Computed properties of PdCuS2 (Pmna)

This crystal was derived from PtCuS2 (Pmna; itself a constructed crystal) by replacing Pt by Pd.

The geometry is from r2SCAN (our DFT code, 500 eV cutoff) under symmetry constraints. Values from PBEsol (our DFT code) and the machine-learned potential PET-OMAD-S follow a separate relaxation.

Computing times, on virtual CPUs of a shared AMD EPYC server
Method | k-points | One run
r2SCAN (our DFT code) | 6×7×7 | 63 s on 1 CPU
PBEsol (our DFT code) | 6×7×7 | 79 s on 1 CPU
r2SCAN+SOC (our DFT code) | 6×7×7 | 2.4 min on 2 CPUs
MS-PBEl (VASP) | 6×7×7 | not given
HSE06 (our DFT code) | 5×6×6 | 80 s on 4 CPUs
PET-OMAD-S | n/a | under 1 s on 1 CPU
PBEsol+DMFT (w2dynamics) | 8×8×6 | not given
One run is the wall time to compute the 8-atom cell from scratch, at fixed geometry with those k-points, plus any analysis of its bands, orbitals and charges, which differs between methods. DMFT's k-points and times are for primitive cells, which can have fewer atoms, and one run covers its bands and all the iterations of its loop.

The formation energy's elemental references include the S8 molecule. The resistivity is only the part that phonons cause in a perfect, ordered crystal, by the Boltzmann equation with harmonic phonons and no thermal expansion. In tests, half of 74 compounds measured 1.1 to 2 times r2SCAN's value, or 1.2 to 2.1 times PBEsol's, in part from their defects. A quarter measured more, carbides often several times as much, and a few about a third less than was computed. The mean over directions is the inverse of the mean conductivity, and is near a polycrystal's value.

data_PdCuS2
_symmetry_space_group_name_H-M 'Pmna'
_symmetry_Int_Tables_number 53
_cell_length_a 6.075
_cell_length_b 4.825
_cell_length_c 5.009
_cell_angle_alpha 90
_cell_angle_beta 90
_cell_angle_gamma 90
loop_
_atom_site_label
_atom_site_fract_x
_atom_site_fract_y
_atom_site_fract_z
S1 0.25 0.2419 0.25
Cu1 0 0 0
Pd1 0 0.5 0.5

Property | r2SCAN | PBEsol | PET-OMAD-S
Formation energy (eV/atom) | −0.367 | −0.308 | −0.297
Volume per atom (Å³) | 18.35 | 17.92 | 17.75
Resistivity from phonons at 300 K (mean over directions), in μΩ cm | 31.2 | 31.5 | n/a
Bulk modulus (GPa) | n/a | 100 | 86

It has no band gap in r2SCAN, and the states at the Fermi level are mainly S p and Cu d. It has none in HSE06 either. Dynamical mean-field theory (PBEsol+DMFT in w2dynamics; U = 9.4 eV and J = 0.98 eV on Cu d; U = 5.1 eV and J = 0.7 eV on Pd d; a static U of 3 eV on S p) describes the paramagnet at 600 K. Such results depend on U and J, and some true Mott insulators stay metals. The paramagnet is a Fermi liquid. It has a mass enhancement of 1.0 and no large unscreened d moment.

At 0 K, r2SCAN finds no imaginary vibration in a supercell of 96 atoms.